Relaxed point defects in InSc3O10Ba6Se4Cu4 (Amm2)

Each is one defect in a periodic cell, named by the atoms that it adds and removes. Nearby atoms may have rearranged, and its site needn't be the most stable one. Unless it was free, the lattice is the bulk crystal's, which may come from another functional.

O in place of one In atom (Ba24Cu16In3O41Sc12Se16, charge -5), loosely relaxed in r2SCAN:
112
Lattice="11.845 0 0 0 11.8451 0 5.9225 -2.9613 13.954" pbc="T T T"
Ba 2.731 0.001 0.172
Ba 9.113 0.003 0.172
Ba 11.844 2.72 0.165
Ba 11.843 9.114 0.187
Sc 3.031 3.027 1.9
Sc 8.808 3.028 1.899
Sc 3.022 8.818 1.92
Sc 8.818 8.817 1.922
In 5.92 0.003 2.041
O 1.657 1.661 1.972
O 10.184 1.664 1.971
In 5.918 5.918 2.035
O 1.657 10.191 1.99
O 10.182 10.192 1.991
In 11.841 5.93 2.074
O 4.448 1.53 2.249
O 7.393 1.53 2.25
O 1.533 4.458 2.234
O 10.303 4.459 2.237
O 4.453 10.311 2.236
O 7.388 10.312 2.238
O 1.529 7.401 2.277
O 10.312 7.403 2.286
O 4.449 4.455 2.377
O 7.388 4.456 2.372
O 4.451 7.389 2.366
O 7.386 7.388 2.362
Ba 2.533 0.007 3.8
Ba 9.307 0.009 3.803
Ba 11.843 2.543 3.795
Ba 11.842 9.323 3.819
O 11.842 0.022 3.855
Ba 5.921 2.915 3.988
Ba 2.916 5.92 3.998
Ba 8.92 5.921 3.999
Ba 5.92 8.93 3.984
Se 5.912 -0.01 5.569
Se 2.982 2.964 5.562
Se 8.854 2.967 5.579
Se 5.919 5.927 5.569
Se 11.837 5.925 5.574
Se 2.984 8.868 5.569
Se 8.856 8.875 5.577
Se 11.847 -0.019 6.618
Cu 4.37 1.378 6.949
Cu 13.251 4.362 6.919
Cu 4.391 -1.436 6.983
Cu 7.451 -1.403 6.965
Cu 7.457 1.377 6.976
Cu 10.429 4.366 6.954
Cu 4.469 4.454 6.98
Cu 7.373 4.49 6.974
Cu 4.484 7.404 6.978
Cu 7.361 7.404 6.994
Cu 10.444 7.488 6.963
Cu 13.238 7.483 6.965
Cu 10.166 1.653 7.069
Cu 13.529 1.654 7.082
Cu 10.16 10.166 7.11
Cu 13.537 10.16 7.099
Se 5.927 2.94 8.325
Se 8.898 5.932 8.331
Se 14.795 5.926 8.316
Se 5.927 8.902 8.383
Se 8.792 -0.011 8.531
Se 14.907 -0.014 8.53
Se 11.852 3.047 8.492
Se 11.847 8.8 8.532
Ba 11.848 0.004 9.888
Ba 5.925 0.027 10.036
Ba 8.865 2.981 9.953
Ba 14.826 2.979 9.953
Ba 5.922 5.903 9.977
Ba 11.847 5.918 9.961
Ba 8.886 8.865 10.019
Ba 14.806 8.863 10.02
O 10.383 -1.464 11.63
O 13.31 -1.463 11.631
O 10.372 1.499 11.584
O 13.323 1.498 11.588
O 7.418 4.429 11.617
O 10.365 4.433 11.611
O 13.328 4.433 11.612
O 16.273 4.429 11.616
O 7.423 7.366 11.623
O 16.268 7.367 11.623
O 7.429 -1.462 11.665
O 16.266 -1.464 11.665
O 7.422 1.52 11.676
O 16.27 1.521 11.673
O 10.376 7.372 11.659
O 13.314 7.371 11.662
Sc 8.903 0.015 11.907
Sc 14.793 0.013 11.907
Sc 11.846 2.958 11.913
Sc 8.892 5.904 11.934
Sc 14.799 5.905 11.937
Sc 5.925 8.876 11.879
Sc 11.844 8.881 11.945
Sc 5.922 2.976 11.991
O 5.922 8.865 13.744
Ba 11.845 -0.069 13.848
O 9.046 0.147 13.862
O 14.643 0.146 13.861
O 5.918 3.017 13.919
Ba 8.828 2.953 13.901
O 11.842 2.952 13.88
Ba 14.858 2.952 13.899
O 9.012 5.764 13.881
O 14.681 5.764 13.883
Ba 11.844 5.986 13.898
O 11.844 8.891 13.883

O in place of one In atom (Ba24Cu16In3O41Sc12Se16, charge -4, atomic moments summing to 0.8 μB), loosely relaxed in r2SCAN:
112
Lattice="11.845 0 0 0 11.8451 0 5.9225 -2.9613 13.954" pbc="T T T"
Ba 2.723 -0.002 0.178
Ba 9.122 -0.002 0.178
Ba 11.845 2.712 0.171
Ba 11.843 9.119 0.186
Sc 3.021 3.016 1.914
Sc 8.82 3.017 1.915
Sc 3.013 8.826 1.931
Sc 8.828 8.825 1.933
In 5.92 0.001 2.034
In 5.919 5.918 2.032
O 1.645 1.646 2.054
O 10.197 1.647 2.053
In 11.841 5.927 2.063
O 1.644 10.201 2.066
O 10.197 10.202 2.068
O 1.526 4.45 2.249
O 4.446 1.522 2.261
O 7.397 1.521 2.263
O 10.313 4.451 2.254
O 1.522 7.401 2.286
O 4.447 7.392 2.346
O 7.391 7.392 2.345
O 10.318 7.402 2.29
O 4.448 10.318 2.252
O 7.393 10.318 2.253
O 4.445 4.449 2.358
O 7.394 4.45 2.351
Ba 2.646 0.001 3.812
Ba 9.198 0.004 3.813
Ba 11.842 2.647 3.807
Ba 11.844 9.206 3.825
O 11.845 0.009 4.016
Ba 5.922 2.928 3.99
Ba 2.931 5.92 3.998
Ba 8.908 5.92 4
Ba 5.92 8.914 3.988
Se 5.915 -0.009 5.557
Se 2.978 2.963 5.558
Se 8.857 2.968 5.573
Se 5.92 5.926 5.566
Se 11.843 5.924 5.559
Se 2.978 8.874 5.575
Se 8.862 8.88 5.581
Se 11.84 0 6.323
Cu 4.377 1.386 6.942
Cu 10.429 4.383 6.944
Cu 13.256 4.371 6.917
Cu 4.395 -1.43 6.977
Cu 7.448 -1.4 6.964
Cu 7.446 1.386 6.972
Cu 4.468 4.453 6.982
Cu 7.376 4.491 6.972
Cu 4.485 7.401 6.977
Cu 7.36 7.405 6.995
Cu 10.442 7.476 6.952
Cu 13.245 7.473 6.963
Cu 10.179 1.645 7.069
Cu 13.506 1.635 7.08
Cu 10.183 10.206 7.109
Cu 13.504 10.209 7.083
Se 5.926 2.939 8.32
Se 8.903 5.931 8.325
Se 14.792 5.924 8.314
Se 5.924 8.908 8.373
Se 8.823 -0.001 8.5
Se 14.87 -0.008 8.493
Se 11.848 3.014 8.46
Se 11.847 8.835 8.486
Ba 11.848 0.003 9.892
Ba 5.923 0.025 10.02
Ba 8.864 2.982 9.955
Ba 14.826 2.979 9.953
Ba 5.922 5.903 9.973
Ba 11.847 5.918 9.955
Ba 8.886 8.864 10.007
Ba 14.805 8.863 10.007
O 10.386 -1.461 11.619
O 13.307 -1.461 11.62
O 10.375 1.49 11.589
O 13.32 1.489 11.595
O 7.417 4.429 11.621
O 10.365 4.433 11.618
O 13.327 4.433 11.619
O 16.273 4.429 11.618
O 7.421 7.37 11.623
O 10.376 7.374 11.649
O 16.27 7.371 11.622
O 7.427 -1.464 11.652
O 16.266 -1.466 11.652
O 7.423 1.513 11.665
O 16.269 1.513 11.662
O 13.314 7.374 11.652
Sc 8.9 0.008 11.912
Sc 14.796 0.007 11.913
Sc 11.846 2.956 11.917
Sc 8.888 5.909 11.936
Sc 14.802 5.909 11.938
Sc 5.925 8.877 11.871
Sc 11.844 8.882 11.947
Sc 5.921 2.971 11.987
O 5.923 8.869 13.745
Ba 11.846 -0.062 13.861
O 9.016 0.114 13.873
O 14.677 0.112 13.874
O 11.842 2.949 13.879
O 5.918 3.008 13.916
Ba 8.832 2.953 13.902
Ba 14.853 2.953 13.901
O 8.984 5.797 13.891
O 14.708 5.796 13.892
Ba 11.844 5.978 13.896
O 11.844 8.892 13.884

Se in place of one Ba atom (Ba23Cu16In4O40Sc12Se17, charge -2), relaxed in r2SCAN:
112
Lattice="11.845 0 0 0 11.8451 0 5.9225 -2.9613 13.954" pbc="T T T"
Ba 2.987 5.902 0.022
O 8.921 8.916 0.002
Ba 2.978 -0.011 0.137
O 1.461 1.589 1.823
O 1.451 10.237 1.799
Sc 2.976 2.923 1.947
Sc 2.959 8.904 1.936
In 5.89 -0.013 2.044
In 11.9 -0.011 2.018
O 4.492 1.561 2.047
Sc 8.905 2.93 1.977
In 5.922 5.907 2.043
Sc 8.9 8.894 1.996
O 4.478 10.265 2.039
In 11.862 5.921 2.074
O 7.439 4.397 2.245
O 7.431 7.421 2.24
O 7.45 1.475 2.283
O 1.516 4.418 2.317
O 4.417 4.426 2.31
O 10.349 4.408 2.26
O 1.509 7.427 2.349
O 4.417 7.403 2.291
O 10.349 7.426 2.285
O 7.438 10.342 2.3
O 10.349 1.494 2.356
O 10.343 10.34 2.361
Ba 8.891 -0.014 4.025
Ba 5.877 2.904 3.951
Ba 11.897 2.924 3.994
Ba 2.964 5.929 4.004
Ba 8.888 5.905 3.965
Ba 5.842 8.93 3.956
Ba 11.903 8.945 4.019
Se 13.23 0.071 4.482
Se 8.812 3.021 5.532
Se 5.943 5.913 5.506
Se 8.786 8.787 5.519
Se 5.909 0.002 5.55
Se 3.039 3.065 5.58
Se 11.813 5.907 5.583
Se 2.981 8.777 5.733
Se 11.501 -0.101 6.239
Cu 14.007 -0.91 6.528
Cu 4.466 1.48 6.936
Cu 7.379 1.46 6.979
Cu 10.335 4.435 6.993
Cu 4.474 4.534 6.978
Cu 7.34 4.495 6.977
Cu 13.402 4.521 6.977
Cu 4.536 7.324 6.986
Cu 7.35 7.319 6.99
Cu 13.262 7.33 7.048
Cu 10.345 7.359 7.01
Cu 7.359 10.34 6.957
Cu 4.582 10.359 6.976
Cu 10.152 1.758 7.056
Cu 13.684 1.734 7.17
Cu 10.097 9.946 7.159
Se 8.888 -0.035 8.333
Se 5.943 2.965 8.366
Se 11.89 2.988 8.37
Se 8.867 5.896 8.394
Se 14.834 5.91 8.444
Se 5.966 8.854 8.408
Se 14.911 0.052 8.482
Se 11.797 8.763 8.476
Ba 11.864 -0.03 9.894
Ba 14.8 8.872 9.917
Ba 5.965 -0.001 9.986
Ba 8.89 2.947 9.979
Ba 14.848 2.981 10.017
Ba 5.934 5.903 10
Ba 11.852 5.89 9.994
Ba 8.873 8.837 10.066
O 13.343 -1.487 11.632
O 16.286 -1.478 11.591
O 10.397 1.454 11.583
O 10.376 4.403 11.636
O 16.274 7.389 11.611
O 7.409 -1.48 11.735
O 10.382 -1.487 11.664
O 7.428 1.471 11.666
O 13.354 1.463 11.657
O 16.306 1.475 11.688
O 7.415 4.417 11.651
O 13.352 4.423 11.718
O 16.302 4.432 11.709
O 10.371 7.359 11.726
O 13.343 7.38 11.668
O 7.394 7.366 11.752
Sc 14.82 -0.021 11.939
Sc 11.857 2.927 11.939
Sc 11.86 8.865 11.931
Sc 8.924 -0.002 11.955
Sc 5.948 2.948 11.98
Sc 8.899 5.879 11.969
Sc 14.818 5.927 11.966
Sc 5.891 8.873 11.954
Ba 5.949 -0.027 13.94
Ba 11.851 -0.042 13.93
O 14.837 -0.047 13.934
O 8.988 0.148 13.909
O 11.828 2.914 13.894
O 5.959 2.958 13.931
Ba 14.816 2.952 13.947
O 8.955 5.721 13.916
Ba 5.938 5.926 13.942
O 11.942 8.881 13.877
O 17.533 8.888 13.871
Ba 11.838 5.922 13.951
Ba 14.786 8.873 13.953

Se in place of one Ba atom (Ba23Cu16In4O40Sc12Se17, charge -4), relaxed in r2SCAN:
112
Lattice="11.845 0 0 0 11.8451 0 5.9225 -2.9613 13.954" pbc="T T T"
Ba 8.892 -0.002 0.039
O 8.925 2.918 0.001
O 11.842 5.95 0.004
Ba 5.926 8.891 0.008
O 8.922 8.894 0.021
Ba 3.031 0.06 0.066
Ba 2.98 5.929 0.072
O 1.468 10.269 1.409
O 1.437 1.689 1.807
Sc 2.996 2.959 1.94
O 4.59 10.249 1.885
In 5.916 0.019 2.033
In 12.005 -0.021 2.027
O 4.537 1.617 2.016
Sc 8.934 2.94 2.007
Sc 8.92 8.902 2.027
Sc 2.949 9.007 1.952
In 11.872 5.947 2.115
In 5.924 5.95 2.086
O 7.47 1.505 2.325
O 7.464 4.43 2.252
O 10.387 4.394 2.328
O 1.555 4.479 2.32
O 4.436 4.458 2.341
O 10.341 7.42 2.335
O 7.429 7.457 2.301
O 7.481 10.373 2.312
O 10.374 1.479 2.371
O 4.403 7.438 2.372
O 1.499 7.505 2.405
O 10.416 10.325 2.373
Se 2.324 -0.53 3.937
Ba 8.933 -0.012 4.045
Ba 11.978 2.802 4.004
Ba 5.884 2.926 3.989
Ba 8.9 5.925 4.003
Ba 5.804 8.982 4.003
Ba 2.964 5.958 4.062
Ba 11.922 8.991 4.146
Cu 3.622 0.735 5.435
Se 8.836 3.009 5.531
Se 5.98 5.902 5.527
Se 5.974 0.036 5.614
Se 11.793 5.874 5.607
Se 8.809 8.835 5.591
Se 3.018 3.074 5.665
Se 2.987 8.632 5.992
Se 11.531 0.014 6.061
Cu 13.86 -0.861 6.354
Cu 4.44 -1.346 6.992
Cu 7.409 1.495 7.029
Cu 10.324 4.359 7.004
Cu 7.388 4.454 7.002
Cu 7.343 7.354 7.036
Cu 10.356 7.438 7.029
Cu 7.404 -1.483 7.052
Cu 13.466 1.546 7.058
Cu 10.101 1.662 7.078
Cu 4.533 4.481 7.054
Cu 13.282 4.476 7.056
Cu 4.602 7.19 7.069
Cu 13.154 7.263 7.136
Cu 10.167 10.155 7.155
Se 5.966 2.994 8.411
Se 11.841 2.978 8.44
Se 8.888 5.917 8.391
Se 5.949 8.873 8.44
Se 8.793 -0.015 8.538
Se 14.825 0.022 8.493
Se 14.816 5.845 8.513
Se 11.757 8.795 8.531
Ba 11.848 -0.018 9.879
Ba 14.793 8.868 9.889
Ba 5.905 0.025 9.971
Ba 14.832 2.942 9.976
Ba 8.868 2.973 10.001
Ba 5.943 5.915 10.02
Ba 11.84 5.901 10.022
Ba 8.855 8.853 10.073
O 13.337 -1.474 11.628
O 16.266 -1.471 11.581
O 10.391 1.479 11.61
O 10.376 4.42 11.635
O 10.374 -1.472 11.681
O 7.401 1.493 11.706
O 13.339 1.47 11.709
O 16.282 1.488 11.716
O 7.403 4.437 11.705
O 13.35 4.418 11.728
O 16.286 4.429 11.701
O 13.341 7.382 11.679
O 16.274 7.388 11.651
O 7.397 -1.461 11.765
O 7.396 7.381 11.788
O 10.37 7.381 11.77
Sc 8.908 0.028 11.939
Sc 14.805 -0.026 11.946
Sc 11.876 8.887 11.932
Sc 11.848 2.943 11.961
Sc 5.931 2.959 11.996
Sc 8.903 5.89 12.018
Sc 14.81 5.923 11.966
Sc 5.883 8.898 11.978
O 11.999 -2.886 13.87
O 17.484 -2.843 13.88
Ba 5.941 -0.01 13.932
Ba 11.862 -0.011 13.932
O 9.011 0.175 13.904
Ba 14.809 2.95 13.94
O 11.823 2.963 13.929
O 9.035 5.65 13.936
Ba 17.743 5.904 13.914

Se in place of one Ba atom (Ba23Cu16In4O40Sc12Se17, charge -3, atomic moments summing to 0.8 μB), relaxed in r2SCAN:
112
Lattice="11.845 0 0 0 11.8451 0 5.9225 -2.9613 13.954" pbc="T T T"
Ba 8.878 -0.002 0.019
O 8.931 2.919 0.001
O 0 5.95 -0.001
Ba 5.922 8.901 0.016
O 8.929 8.896 0.017
Ba 3.024 0.055 0.056
Ba 2.983 5.925 0.06
O 1.469 10.288 1.48
O 1.444 1.66 1.844
Sc 2.995 2.954 1.95
Sc 2.951 8.986 1.948
O 4.552 10.271 1.94
In 5.914 0.021 2.043
In 11.963 -0.01 2.001
Sc 8.932 2.943 2.004
Sc 8.915 8.901 2.018
O 4.52 1.603 2.053
In 5.925 5.948 2.082
In 11.872 5.942 2.105
O 7.468 1.507 2.325
O 7.463 4.43 2.256
O 10.385 4.397 2.325
O 1.551 4.469 2.323
O 4.436 4.453 2.342
O 10.343 7.424 2.336
O 7.432 7.455 2.297
O 7.474 10.371 2.31
O 10.371 1.48 2.372
O 4.406 7.439 2.365
O 1.499 7.497 2.4
O 10.409 10.33 2.373
Se 2.273 -0.503 4.017
Ba 8.932 -0.005 4.035
Ba 11.964 2.816 3.994
Ba 5.895 2.934 3.994
Ba 8.899 5.921 4.004
Ba 2.968 5.957 4.048
Ba 5.818 8.969 3.993
Ba 11.896 8.957 4.103
Cu 3.633 0.724 5.499
Se 8.871 2.997 5.549
Se 5.979 5.917 5.542
Se 5.971 0.036 5.602
Se 11.798 5.882 5.602
Se 8.821 8.844 5.583
Se 3.011 3.064 5.662
Se 2.977 8.656 5.967
Se 11.575 -0.007 6.052
Cu 13.816 -0.937 6.357
Cu 4.46 -1.37 6.988
Cu 7.403 1.505 7.012
Cu 10.335 4.381 7.026
Cu 4.532 4.469 7.046
Cu 7.393 4.451 6.995
Cu 13.273 4.476 7.047
Cu 7.361 7.372 7.043
Cu 10.348 7.427 7.033
Cu 7.385 10.348 7.033
Cu 13.462 1.548 7.061
Cu 10.145 1.658 7.111
Cu 4.592 7.202 7.074
Cu 13.143 7.279 7.135
Cu 10.189 10.135 7.154
Se 5.968 2.989 8.399
Se 11.852 2.98 8.448
Se 8.885 5.922 8.399
Se 5.945 8.878 8.437
Se 8.818 -0.016 8.478
Se 14.817 0.006 8.458
Se 14.813 5.862 8.484
Se 11.76 8.794 8.531
Ba 11.852 -0.018 9.903
Ba 14.792 8.872 9.901
Ba 5.909 0.032 9.966
Ba 14.84 2.943 9.976
Ba 8.87 2.981 9.996
Ba 5.944 5.908 10.012
Ba 11.838 5.901 10.023
Ba 8.861 8.856 10.071
O 13.34 -1.474 11.64
O 16.268 -1.466 11.57
O 10.389 1.481 11.615
O 10.377 4.422 11.642
O 16.275 7.392 11.641
O 7.399 -1.455 11.748
O 10.375 -1.469 11.679
O 7.408 1.494 11.699
O 13.343 1.47 11.701
O 16.288 1.488 11.708
O 7.407 4.439 11.702
O 13.353 4.422 11.722
O 16.29 4.433 11.695
O 13.341 7.386 11.685
O 7.396 7.385 11.784
O 10.371 7.383 11.767
Sc 8.91 0.027 11.949
Sc 11.872 8.889 11.938
Sc 14.811 -0.02 11.95
Sc 11.852 2.946 11.962
Sc 5.934 2.961 11.993
Sc 8.905 5.893 12.011
Sc 14.813 5.924 11.968
Sc 5.884 8.902 11.962
O 11.977 -2.892 13.879
O 17.484 -2.841 13.866
Ba 5.951 -0.008 13.933
Ba 11.862 -0.01 13.942
O 9.002 0.159 13.913
O 11.826 2.963 13.928
Ba 14.811 2.954 13.936
O 9.024 5.668 13.937
Ba 5.914 5.916 13.91

Se in place of one Sc atom (Ba24Cu16In4O40Sc11Se17, charge +1), loosely relaxed in r2SCAN:
112
Lattice="11.845 0 0 0 11.8451 0 5.9225 -2.9613 13.954" pbc="T T T"
Ba 2.972 -0.003 0.014
Ba 8.87 0.001 0.018
Ba 5.924 2.948 0.02
Ba 5.92 8.893 0.017
In 11.844 0 2.036
Sc 2.969 2.957 1.971
Sc 8.881 2.957 1.97
In 5.922 5.923 2.039
In 11.844 5.924 2.003
Sc 2.967 8.889 1.969
Sc 8.88 8.891 1.968
In 5.921 0.001 2.07
O 1.49 4.435 2.169
O 10.355 4.433 2.173
O 1.488 7.415 2.173
O 10.355 7.414 2.174
O 1.506 1.506 2.269
O 4.418 1.506 2.286
O 7.427 1.506 2.282
O 10.339 1.505 2.273
O 4.419 4.415 2.275
O 7.428 4.416 2.271
O 4.418 7.43 2.27
O 7.429 7.43 2.269
O 1.505 10.34 2.271
O 4.416 10.34 2.282
O 7.428 10.342 2.28
O 10.338 10.341 2.276
Ba 2.96 0.001 4.012
Ba 8.881 0.001 4.016
Ba 5.923 2.959 4.023
Ba 11.847 2.965 3.982
Ba 2.955 5.924 3.976
Ba 8.886 5.926 3.979
Ba 5.924 8.886 4.015
Ba 11.845 8.881 3.983
Se 5.917 0.004 5.591
Se 11.846 0.004 5.597
Se 2.949 2.972 5.574
Se 8.906 2.97 5.567
Se 5.918 5.925 5.584
Se 11.846 5.918 5.571
Se 2.949 8.875 5.585
Se 8.894 8.876 5.582
Cu 4.409 1.472 6.98
Cu 7.43 1.48 6.974
Cu 10.357 1.487 6.985
Cu 13.333 1.486 6.99
Cu 10.366 4.447 6.993
Cu 4.416 4.464 6.987
Cu 7.427 4.459 6.962
Cu 13.325 4.451 6.988
Cu 4.426 7.401 6.985
Cu 7.413 7.4 6.982
Cu 10.364 7.394 6.977
Cu 13.324 7.392 6.987
Cu 4.427 10.36 6.992
Cu 7.405 10.363 6.972
Cu 10.36 10.358 6.988
Cu 13.323 10.36 6.983
Se 5.925 2.96 8.309
Se 8.876 0.005 8.385
Se 14.809 0.004 8.397
Se 11.845 2.96 8.389
Se 8.882 5.915 8.39
Se 14.807 5.919 8.4
Se 5.924 8.882 8.379
Se 11.844 8.877 8.376
Ba 5.924 0.036 9.971
Ba 11.843 -0.001 9.958
Ba 8.84 2.96 9.98
Ba 14.84 2.961 9.968
Ba 5.924 5.882 9.975
Ba 11.843 5.92 9.961
Ba 8.884 8.883 9.958
Ba 14.806 8.883 9.96
O 7.402 -1.46 11.659
O 10.363 -1.48 11.673
O 13.331 -1.477 11.688
O 16.292 -1.455 11.656
O 10.344 1.483 11.658
O 13.353 1.483 11.656
O 10.344 4.436 11.662
O 13.351 4.438 11.659
O 7.401 7.381 11.661
O 10.365 7.402 11.685
O 13.328 7.4 11.679
O 16.292 7.377 11.657
O 7.374 1.5 11.862
O 16.325 1.52 11.868
Se 5.909 2.957 11.914
Sc 11.846 2.958 11.933
O 7.38 4.423 11.862
O 16.316 4.403 11.864
Sc 5.923 8.882 11.931
Sc 8.915 -0.031 11.975
Sc 14.777 -0.031 11.974
Sc 8.914 5.951 11.974
Sc 14.775 5.953 11.974
Sc 11.844 8.884 11.972
O 5.923 2.961 13.682
Ba 5.926 -0.034 13.918
O 8.935 -0.049 13.946
O 14.764 -0.045 13.945
Ba 8.912 2.96 13.91
O 11.847 2.959 13.889
Ba 14.771 2.961 13.92
Ba 5.926 5.952 13.915
O 8.931 5.969 13.946
O 14.762 5.969 13.945
O 5.919 8.884 13.887
O 11.843 8.886 13.923

Se in place of one Sc atom (Ba24Cu16In4O40Sc11Se17, charge -1), loosely relaxed in r2SCAN:
112
Lattice="11.845 0 0 0 11.8451 0 5.9225 -2.9613 13.954" pbc="T T T"
Ba 2.962 0.03 0.031
Ba 2.958 5.89 0.006
Ba 5.952 8.886 0.004
Ba 11.816 8.882 0.006
O 8.896 2.981 0.364
Sc 2.962 2.96 1.942
Sc 8.883 8.881 1.923
Sc 2.962 8.887 1.981
In 5.918 0.002 2.072
In 11.847 0.001 2.073
In 5.925 5.924 2.052
In 11.837 5.922 2.051
Sc 8.885 2.968 2.228
O 1.516 4.429 2.249
O 7.418 10.323 2.249
O 1.524 1.495 2.281
O 4.399 1.497 2.283
O 4.405 4.429 2.255
O 1.5 7.428 2.254
O 4.42 7.43 2.262
O 7.418 7.445 2.27
O 10.346 7.445 2.267
O 1.507 10.34 2.285
O 4.414 10.34 2.285
O 10.346 10.322 2.252
O 7.4 1.481 2.392
O 10.369 1.481 2.4
O 7.4 4.453 2.417
O 10.366 4.452 2.429
Ba 2.961 0.013 4.037
Ba 8.883 -0.045 4.007
Ba 5.884 2.972 4.011
Ba 11.888 2.972 4.014
Ba 2.958 5.912 3.978
Ba 8.882 5.977 4.021
Ba 5.942 8.874 3.986
Ba 11.826 8.873 3.984
Se 5.96 -0.013 5.533
Se 11.823 -0.005 5.544
Se 2.957 8.844 5.513
Se 2.963 3.001 5.553
Se 8.884 2.956 5.596
Se 5.907 5.927 5.612
Se 11.853 5.931 5.616
Se 8.878 8.893 5.611
Cu 4.525 1.553 6.902
Cu 13.256 1.56 6.928
Cu 4.513 10.267 6.9
Cu 13.253 10.273 6.902
Cu 7.378 -1.477 6.986
Cu 10.384 -1.471 6.983
Cu 7.4 1.46 6.987
Cu 10.369 1.464 6.981
Cu 4.419 4.44 7.001
Cu 13.343 4.448 6.985
Cu 7.42 4.458 6.984
Cu 10.342 4.454 7.002
Cu 4.405 7.414 6.978
Cu 7.403 7.396 6.989
Cu 10.35 7.405 6.979
Cu 13.351 7.415 6.988
Se 14.812 -0.005 8.03
Se 8.882 -0.011 8.377
Se 5.936 2.966 8.369
Se 11.836 2.971 8.373
Se 8.882 5.934 8.394
Se 14.806 5.921 8.401
Se 5.922 8.871 8.377
Se 11.838 8.874 8.379
Ba 5.848 0.003 9.948
Ba 11.915 0.002 9.945
Ba 14.804 2.879 9.946
Ba 8.883 2.956 9.967
Ba 5.918 5.923 9.968
Ba 11.847 5.923 9.969
Ba 8.88 8.892 9.972
Ba 14.805 8.951 9.952
O 7.391 -1.477 11.636
O 10.375 -1.477 11.632
Se 14.804 -0.029 11.643
O 7.401 1.478 11.64
O 10.365 1.48 11.638
O 13.326 4.436 11.63
O 16.285 4.434 11.628
O 13.324 7.41 11.642
O 16.288 7.411 11.64
O 13.313 -1.5 11.713
O 16.298 -1.501 11.712
O 13.289 1.505 11.688
O 16.318 1.506 11.687
O 7.41 4.451 11.689
O 10.355 4.452 11.675
O 7.406 7.4 11.679
O 10.36 7.402 11.69
Sc 8.884 -0.003 11.945
Sc 14.806 5.92 11.933
Sc 5.943 2.979 11.951
Sc 11.821 2.981 11.954
Sc 8.882 5.925 11.978
Sc 5.945 8.861 11.967
Sc 11.822 8.863 11.965
O 5.921 -2.951 13.923
O 11.845 -2.947 13.922
Ba 14.806 -2.784 13.934
O 8.888 -0.011 13.918
Ba 12.027 -0.002 13.91
Ba 17.589 -0.004 13.91
Ba 14.806 2.772 13.884
O 17.742 2.949 13.908
O 11.858 2.957 13.909
O 14.808 5.912 13.905
O 8.886 5.933 13.952

Se in place of one Sc atom (Ba24Cu16In4O40Sc11Se17, charge -3), loosely relaxed in r2SCAN:
112
Lattice="11.845 0 0 0 11.8451 0 5.9225 -2.9613 13.954" pbc="T T T"
Ba 11.845 3.23 0.08
Ba 2.695 5.923 0.074
Ba 9.136 5.926 0.09
Ba 11.845 8.628 0.081
O 11.836 5.951 0.419
Sc 3.013 8.933 1.933
Sc 8.83 8.934 1.932
In 5.919 0.001 2.047
In 11.842 0.006 2.013
Sc 3.01 2.913 1.959
Sc 8.836 2.917 1.966
In 5.92 5.925 2.015
O 1.631 4.299 2.135
O 10.214 4.301 2.148
O 1.631 7.565 2.171
O 10.212 7.566 2.181
O 1.516 1.476 2.286
O 7.397 1.48 2.339
O 10.323 1.475 2.289
O 4.45 4.403 2.284
O 7.392 4.404 2.284
O 4.445 7.446 2.265
O 7.399 7.446 2.267
O 1.515 10.372 2.268
O 4.435 10.37 2.328
O 7.404 10.368 2.324
O 10.323 10.374 2.272
O 4.443 1.478 2.351
In 11.846 5.926 2.49
Ba 11.844 3.049 3.932
Ba 2.878 5.935 3.925
Ba 8.966 5.937 3.933
Ba 11.843 8.809 3.937
Ba 2.939 -0.01 3.999
Ba 8.897 -0.011 3.998
Ba 5.919 2.969 4.035
Ba 5.92 8.878 3.987
Se 5.914 -0.02 5.52
Se 2.933 2.959 5.528
Se 8.902 2.957 5.513
Se 5.917 5.948 5.521
Se 11.834 0.013 5.616
Se 2.98 8.901 5.619
Se 8.841 8.904 5.625
Se 11.833 5.914 6.147
Cu 4.366 1.403 6.901
Cu 7.491 1.396 6.908
Cu 4.35 4.533 6.934
Cu 7.515 4.554 6.901
Cu 4.502 -1.463 6.99
Cu 7.339 -1.414 6.977
Cu 13.324 1.531 6.991
Cu 10.359 1.569 6.983
Cu 4.442 7.333 6.98
Cu 7.395 7.318 6.99
Cu 10.436 10.286 6.993
Cu 13.272 10.341 6.977
Cu 10.218 4.289 7.089
Cu 13.471 4.322 7.066
Cu 13.451 7.515 7.074
Cu 10.268 7.57 7.059
Se 5.938 2.961 8.043
Se 8.911 -0.013 8.353
Se 14.808 -0.007 8.359
Se 5.93 8.87 8.37
Se 11.852 2.901 8.477
Se 8.831 5.92 8.476
Se 14.873 5.917 8.483
Se 11.87 8.928 8.496
Ba 11.845 5.917 9.874
Ba 11.852 -0.005 9.969
Ba 5.93 0.06 9.995
Ba 8.814 2.943 10.018
Ba 14.873 2.942 10.003
Ba 5.931 5.86 10.017
Ba 8.877 8.893 9.956
Ba 14.827 8.896 9.96
O 7.421 -1.485 11.618
O 10.371 -1.495 11.645
O 16.279 -1.475 11.619
O 10.367 1.456 11.649
O 13.334 1.458 11.646
O 10.371 4.455 11.612
O 13.328 4.454 11.606
O 7.422 7.414 11.645
O 10.376 7.403 11.628
O 13.323 7.403 11.624
O 16.275 7.406 11.644
O 13.331 -1.494 11.667
O 7.436 1.433 11.747
Se 5.901 2.963 11.705
O 16.263 1.453 11.751
O 16.269 4.444 11.77
O 7.426 4.463 11.768
Sc 11.848 2.96 11.928
Sc 8.915 5.946 11.924
Sc 14.774 5.947 11.926
Sc 5.925 8.886 11.945
Sc 11.846 8.874 11.931
Sc 8.916 -0.036 11.958
Sc 14.779 -0.032 11.96
O 5.92 -2.934 13.88
O 8.99 -0.118 13.92
O 14.716 -0.106 13.923
Ba 11.846 0.054 13.943
O 11.851 2.971 13.873
Ba 11.843 5.867 13.893
O 8.99 6.016 13.895
O 14.703 6.012 13.894
Ba 8.838 8.879 13.925
O 11.841 8.876 13.892
Ba 14.85 8.882 13.928
